Relaxed point defects in SrCu2Ga3 (P6/mmm)

Each is one defect in a periodic cell, named by the atoms that it adds and removes. Nearby atoms may have rearranged, and its site needn't be the most stable one. Unless it was free, the lattice is the bulk crystal's, which may come from another functional.

One interstitial N atom (Cu18Ga27NSr9), relaxed in r2SCAN with the lattice free:
55
Lattice="0.0317 9.5361 0 8.2109 -4.7406 0 0 0 -12.2155" pbc="T T T"
Cu 2.83 -1.528 -12.207
Sr 5.506 0.025 -12.188
Cu 8.101 1.693 -12.168
Cu 0.012 3.073 -12.207
Sr 0.038 9.515 -12.188
Ga 4.119 -2.371 -10.175
Ga 6.852 -2.372 -10.166
Ga 2.754 0.012 -10.166
Ga 1.387 2.378 -10.175
Ga 4.121 2.399 -10.19
Ga 0.032 4.764 -10.213
Ga 5.5 4.787 -10.19
Ga 1.407 7.146 -10.213
Ga 6.838 2.422 -10.125
Cu 5.474 -3.161 -8.15
Sr 5.495 0.021 -8.15
Cu 2.749 1.6 -8.15
Cu 0.032 3.197 -8.15
Cu 5.454 3.221 -8.15
Sr 2.762 4.776 -8.15
Cu 0.055 6.339 -8.15
Cu 2.764 7.93 -8.15
Sr 0.035 9.527 -8.15
Ga 6.838 2.422 -6.175
Ga 4.119 -2.371 -6.125
Ga 6.852 -2.372 -6.134
Ga 2.754 0.012 -6.134
Ga 1.387 2.378 -6.125
Ga 4.121 2.399 -6.111
Ga 0.032 4.764 -6.088
Ga 5.5 4.787 -6.111
Ga 1.407 7.146 -6.088
Cu 2.83 -1.528 -4.094
Sr 5.506 0.025 -4.112
Cu 2.752 1.607 -4.078
Cu 8.101 1.693 -4.132
Cu 0.012 3.073 -4.094
Cu 5.486 3.203 -4.078
Sr 2.736 4.791 -4.078
Cu 5.501 6.369 -4.078
Sr 0.038 9.515 -4.112
Ga 6.903 -2.4 -2.042
Ga 4.249 -2.271 -2.042
Ga 2.804 -0.017 -2.042
Ga 8.111 -0.013 -2.042
Ga 1.366 2.216 -2.042
Ga 4.114 2.435 -2.042
Ga 6.862 2.409 -2.042
Ga 5.465 4.775 -2.042
N 1.664 5.41 -2.042
Ga 1.373 7.278 -2.043
Cu 2.752 1.607 -0.007
Cu 5.486 3.203 -0.007
Sr 2.736 4.791 -0.007
Cu 5.501 6.369 -0.007
